Relaxed surfaces of CdTi3N2 (P63/mmc)

Miller indices refer to the conventional cell with roughly a = 3.1 Å, c = 18.8 Å. A slab's termination, or an adsorbate's site, needn't be the most stable one. Unless it was free, the lattice is the bulk crystal's, which may come from another functional.

A (10-10) slab (8 Cd, 16 N and 24 Ti atoms), relaxed in r2SCAN with the first 24 atoms held:
48
Lattice="3.0613 0 0 0 18.7612 0 0 0 27.9557" pbc="T T F"
N 1.531 1.25 11.769
N 1.531 8.131 11.769
Ti 1.531 11.632 11.769
Ti 1.531 16.51 11.769
Ti 0 0 12.652
Cd 0 4.69 12.652
Ti 0 9.381 12.652
Cd 0 14.071 12.652
Ti 1.531 2.251 13.536
Ti 1.531 7.129 13.536
N 1.531 10.631 13.536
N 1.531 17.511 13.536
N 0 1.25 14.42
N 0 8.131 14.42
Ti 0 11.632 14.42
Ti 0 16.51 14.42
Ti 1.531 0 15.303
Cd 1.531 4.69 15.303
Ti 1.531 9.381 15.303
Cd 1.531 14.071 15.303
Ti 0 2.251 16.187
Ti 0 7.129 16.187
N 0 10.631 16.187
N 0 17.511 16.187
Cd 0 4.69 7.387
Ti 1.531 2.214 8.438
Ti 1.531 7.166 8.438
N 0 1.096 9.079
N 0 8.284 9.079
Cd 1.531 4.69 10.048
Ti 1.531 0.031 10.128
Ti 1.531 9.35 10.128
Ti 0 2.29 10.868
Ti 0 7.091 10.868
N 0 10.682 10.878
N 0 17.46 10.878
N 1.531 1.302 17.078
N 1.531 8.079 17.078
Ti 1.531 11.67 17.087
Ti 1.531 16.471 17.087
Ti 0 9.411 17.828
Ti 0 18.73 17.828
Cd 0 14.071 17.908
N 1.531 10.477 18.876
N 1.531 17.665 18.876
Ti 0 11.595 19.517
Ti 0 16.547 19.517
Cd 1.531 14.071 20.568

A (10-10) slab with Cd7Ti beyond the crystal's formula (24 Cd, 34 N and 52 Ti atoms), relaxed in r2SCAN:
110
Lattice="6.1225 0 0 0 18.7612 0 0 0 30.6068" pbc="T T F"
Cd 0 6.383 7.84
Cd 3.061 7.075 8.348
N 0 8.305 9.324
Cd 1.55 4.597 9.838
Cd 4.572 4.597 9.838
Cd 1.522 14.094 9.932
Cd 4.601 14.094 9.932
Ti 1.531 0.106 10.192
Ti 4.592 0.106 10.192
Ti 1.472 9.288 10.154
Ti 4.651 9.288 10.154
Ti 0 7.054 10.79
N 3.061 10.575 10.834
N 0 17.637 10.837
N 3.061 17.633 10.835
Ti 0 2.329 10.939
Ti 3.061 2.339 10.949
N 0 10.551 10.899
Ti 3.061 6.989 11.107
Ti 1.547 11.563 11.721
Ti 4.575 11.563 11.721
Ti 1.529 16.598 11.706
Ti 4.593 16.598 11.706
N 1.53 1.315 11.816
N 4.592 1.315 11.816
N 1.505 8.067 11.789
N 4.618 8.067 11.789
Cd 0 14.073 12.593
Cd 3.061 14.077 12.587
Ti 0 0.068 12.679
Ti 3.061 0.07 12.678
Cd 0 4.704 12.692
Ti 0 9.308 12.665
Ti 3.061 9.325 12.686
Cd 3.061 4.667 12.789
N 1.527 10.611 13.51
N 4.596 10.611 13.51
N 1.529 17.532 13.509
N 4.593 17.532 13.509
Ti 1.528 2.285 13.59
Ti 4.595 2.285 13.59
Ti 1.532 7.094 13.579
Ti 4.59 7.094 13.579
Ti 0 11.65 14.374
Ti 3.061 11.642 14.373
Ti 0 16.496 14.361
Ti 3.061 16.502 14.359
N 0 1.266 14.474
N 3.061 1.27 14.471
N 0 8.121 14.459
N 3.061 8.114 14.469
Cd 1.541 14.071 15.22
Cd 4.581 14.071 15.22
Ti 1.531 0 15.303
Ti 4.592 0 15.303
Ti 1.531 9.381 15.303
Ti 4.592 9.381 15.303
Cd 1.52 4.69 15.387
Cd 4.602 4.69 15.387
N 0 10.647 16.137
N 3.061 10.64 16.148
N 0 17.491 16.136
N 3.061 17.495 16.133
Ti 0 2.26 16.248
Ti 3.061 2.265 16.245
Ti 0 7.12 16.233
Ti 3.061 7.112 16.233
Ti 1.529 11.667 17.028
Ti 4.594 11.667 17.028
Ti 1.533 16.476 17.017
Ti 4.589 16.476 17.017
N 1.532 1.229 17.098
N 4.591 1.229 17.098
N 1.534 8.15 17.097
N 4.588 8.15 17.097
Cd 0 14.094 17.818
Ti 0 9.436 17.921
Ti 3.061 9.453 17.942
Cd 3.061 14.057 17.915
Ti 0 18.691 17.929
Ti 3.061 18.693 17.928
Cd 0 4.684 18.02
Cd 3.061 4.689 18.014
N 1.556 10.695 18.818
N 4.566 10.695 18.818
N 1.531 17.447 18.791
N 4.592 17.447 18.791
Ti 1.532 2.163 18.901
Ti 4.591 2.163 18.901
Ti 1.514 7.198 18.886
Ti 4.609 7.198 18.886
Ti 0 11.772 19.5
N 3.061 8.21 19.708
Ti 0 16.422 19.657
Ti 3.061 16.432 19.668
N 0 1.128 19.771
N 3.061 1.125 19.77
N 0 8.186 19.773
Ti 3.061 11.707 19.817
Ti 1.53 18.655 20.415
Ti 4.592 18.655 20.415
Ti 1.589 9.473 20.453
Ti 4.533 9.473 20.453
Cd 1.54 4.667 20.675
Cd 4.583 4.667 20.675
Cd 1.511 14.164 20.769
Cd 4.612 14.164 20.769
N 3.061 10.456 21.283
Cd 0 11.687 22.259
Cd 3.061 12.379 22.767

A (10-10) slab with Cd2Ti2 beyond the crystal's formula (10 Cd, 16 N and 26 Ti atoms), relaxed in r2SCAN:
52
Lattice="3.0613 0 0 0 18.7612 0 0 0 25.3046" pbc="T T F"
Cd 0 4.69 7.226
Cd 0 14.071 7.296
Ti 0 0.172 7.546
Ti 0 9.208 7.546
N 1.531 10.457 8.166
N 1.531 17.685 8.166
Ti 1.531 2.384 8.325
Ti 1.531 6.997 8.325
Ti 0 11.509 9.022
Ti 0 16.633 9.022
N 0 1.357 9.182
N 0 8.024 9.182
Cd 1.531 14.071 9.906
Ti 1.531 0.097 10.027
Ti 1.531 9.284 10.027
Cd 1.531 4.69 10.151
N 0 10.593 10.839
N 0 17.548 10.839
Ti 0 2.302 10.967
Ti 0 7.078 10.967
Ti 1.531 11.635 11.681
Ti 1.531 16.507 11.681
N 1.531 1.275 11.838
N 1.531 8.105 11.838
Cd 0 14.071 12.523
Ti 0 0 12.652
Ti 0 9.381 12.652
Cd 0 4.69 12.782
N 1.531 10.656 13.466
N 1.531 17.486 13.466
Ti 1.531 2.254 13.624
Ti 1.531 7.126 13.624
Ti 0 11.683 14.337
Ti 0 16.459 14.337
N 0 1.213 14.465
N 0 8.168 14.465
Cd 1.531 14.071 15.154
Ti 1.531 9.477 15.277
Ti 1.531 18.665 15.277
Cd 1.531 4.69 15.399
N 0 10.737 16.122
N 0 17.405 16.122
Ti 0 2.128 16.283
Ti 0 7.252 16.283
Ti 1.531 11.765 16.979
Ti 1.531 16.377 16.979
N 1.531 1.077 17.138
N 1.531 8.304 17.138
Ti 0 9.553 17.758
Ti 0 18.589 17.758
Cd 0 4.69 18.009
Cd 0 14.071 18.079
